Relaxed structures: Al0.875Ga0.125As0.1875P0.6875Sb0.125/Al0.5Ga0.5As0.0625P0.9375 on AlAs0.4375P0.5625(001)

Each layer is strained to the substrate's lattice, and an alloy is one quasirandom cell.

Bulk Al0.875Ga0.125As0.1875P0.6875Sb0.125, strained in its (001) plane (14 Al, 3 As, 2 Ga, 11 P and 2 Sb atoms), relaxed in r2SCAN+rVV10:
32
Lattice="7.8517 0 0 0 7.8517 0 0 0 11.2189" pbc="T T T"
Al 3.937 3.941 0.711
Al 3.992 7.841 0.694
Ga 7.845 4.042 0.822
Al 7.788 7.719 0.827
P 1.994 3.96 2.128
P 5.861 3.954 2.127
As 1.997 7.829 2.131
P 5.852 7.821 2.137
Ga 5.854 1.953 3.432
Al 2.005 2.011 3.5
Al 5.867 5.897 3.496
Al 1.981 5.851 3.563
P 3.962 1.955 4.866
As 7.821 1.955 4.872
P 3.958 5.901 4.864
P 7.815 5.904 4.868
Al 4.059 3.947 6.165
Al 7.697 3.972 6.233
Al 3.974 7.829 6.238
Al 7.798 7.811 6.305
Sb 1.981 3.952 7.688
P 5.847 3.967 7.688
As 1.99 7.801 7.677
P 5.857 7.822 7.686
Al 5.76 1.973 8.98
Al 5.871 5.891 9.119
Al 2.128 1.852 9.156
Al 1.965 5.976 9.293
Sb 7.821 1.954 10.545
P 3.993 1.957 10.566
P 3.965 5.897 10.56
P 7.804 5.899 10.565

Bulk Al0.5Ga0.5As0.0625P0.9375, strained in its (001) plane (8 Al, 1 As, 8 Ga and 15 P atoms), relaxed in r2SCAN+rVV10:
32
Lattice="7.8517 0 0 0 7.8517 0 0 0 10.7512" pbc="T T T"
Ga 3.962 0.001 0.637
Al 7.808 0 0.636
Ga -0.001 3.923 0.668
Ga 3.926 3.924 0.668
P 5.886 0 2.018
P 1.963 3.925 2.013
P 5.888 3.926 2.014
As 1.96 7.849 2.016
Ga 1.967 2.005 3.389
Al 5.887 1.968 3.356
Al 1.965 5.844 3.397
Al 5.886 5.884 3.358
P 3.931 1.971 4.715
P 7.847 1.969 4.713
P 3.933 5.88 4.717
P 7.844 5.883 4.716
Al 0.002 0.003 6.051
Al 3.924 0.002 6.052
Ga 3.932 3.922 6.064
Al 7.848 3.923 6.056
P 1.963 0.001 7.393
P 5.889 0.004 7.392
P 1.965 3.925 7.393
P 5.89 3.927 7.391
Ga 1.966 1.965 8.737
Ga 5.887 1.977 8.725
Ga 1.966 5.887 8.737
Al 5.888 5.883 8.726
P 3.933 1.969 10.068
P 7.845 1.97 10.068
P 3.932 5.881 10.068
P 7.847 5.879 10.068

A superlattice of the two layers (32 Al, 7 As, 16 Ga, 39 P and 2 Sb atoms), relaxed in r2SCAN:
96
Lattice="7.8517 0 0 0 7.8517 0 0 0 32.9575" pbc="T T T"
Al 7.825 0.007 0.714
Al 3.95 7.847 0.706
Al 3.931 3.931 0.777
Ga 7.842 3.919 0.785
As 1.964 -0.001 2.129
P 1.965 3.931 2.142
P 5.884 3.927 2.131
P 5.885 7.847 2.063
Ga 5.853 1.935 3.433
Al 5.901 5.914 3.445
Al 2.003 2.004 3.526
Al 1.949 5.853 3.539
P 3.965 5.907 4.807
P 3.966 1.95 4.873
As 7.815 1.949 4.887
P 7.808 5.909 4.871
Al 4.061 3.963 6.146
Al 7.693 3.974 6.236
Al 3.975 7.815 6.227
Al 7.798 7.81 6.314
Sb 1.985 3.957 7.687
P 5.841 3.971 7.686
As 1.995 7.798 7.677
P 5.852 7.818 7.685
Al 5.758 1.972 8.976
Al 5.871 5.893 9.121
Al 2.131 1.85 9.158
Al 1.966 5.98 9.3
Sb 7.818 1.946 10.552
P 3.998 1.952 10.57
P 3.97 5.905 10.564
P 7.8 5.908 10.573
Al 3.94 3.944 11.922
Al 4.007 7.84 11.933
Ga 7.844 4.045 12.041
Al 7.771 7.718 12.075
P 2.002 3.966 13.333
P 5.855 3.963 13.344
As 2.002 7.822 13.351
P 5.846 7.818 13.423
Al 2.008 2.016 14.694
Ga 5.847 1.994 14.684
Al 1.997 5.845 14.784
Al 5.855 5.861 14.769
P 3.934 1.987 16.087
As 7.848 1.98 16.079
P 3.933 5.863 16.145
P 7.844 5.863 16.088
Ga 3.964 0.012 17.43
Al 7.805 7.807 17.446
Ga 3.936 3.912 17.496
Ga 7.844 3.96 17.508
P 1.968 3.929 18.844
As 1.963 7.846 18.828
P 5.883 7.849 18.832
P 5.886 3.928 18.857
Ga 1.961 2.001 20.216
Al 5.892 1.961 20.187
Al 1.974 5.848 20.23
Al 5.878 5.89 20.194
P 3.932 1.966 21.546
P 7.845 5.885 21.548
P 7.846 1.966 21.553
P 3.933 5.884 21.563
Al 0.002 0.001 22.896
Al 3.924 0.004 22.9
Ga 3.931 3.918 22.903
Al 7.848 3.925 22.897
P 1.963 0.001 24.242
P 5.889 0.004 24.242
P 1.964 3.925 24.241
P 5.89 3.927 24.24
Ga 1.965 1.964 25.592
Ga 5.888 1.975 25.584
Ga 1.967 5.888 25.592
Al 5.888 5.884 25.582
P 3.932 1.967 26.932
P 7.847 1.969 26.93
P 3.932 5.884 26.932
P 7.847 5.882 26.928
Ga 3.962 0.002 28.266
Al 7.809 0.001 28.258
Ga 0.002 3.923 28.284
Ga 3.924 3.924 28.286
P 1.962 3.927 29.638
P 5.89 3.926 29.629
P 5.891 0.001 29.653
As 1.956 7.85 29.654
Ga 1.962 2.013 31.031
Al 5.887 1.98 30.988
Al 1.962 5.839 31.035
Al 5.891 5.873 30.987
P 3.939 5.865 32.35
P 3.937 1.986 32.362
P 7.841 1.985 32.354
P 7.841 5.867 32.361
